Relaxed surfaces of Hf2SBr2 (P63/mmc)

Miller indices refer to the conventional cell with roughly a = 3.5 Å, c = 20.8 Å. A slab's termination, or an adsorbate's site, needn't be the most stable one. Unless it was free, the lattice is the bulk crystal's, which may come from another functional.

A (0001) slab (4 Br, 4 Hf and 2 S atoms), relaxed in r2SCAN+D4:
10
Lattice="3.4533 0 0 -1.7267 2.9907 0 0 0 32.425" pbc="T T F"
Br 1.727 0.997 7.5
Hf 0 1.994 9.361
S 1.727 0.997 11.016
Hf 0 1.994 12.671
Br 1.727 0.997 14.532
Br 0 1.994 17.893
Hf 1.727 0.997 19.754
S 0 1.994 21.409
Hf 1.727 0.997 23.064
Br 0 1.994 24.925
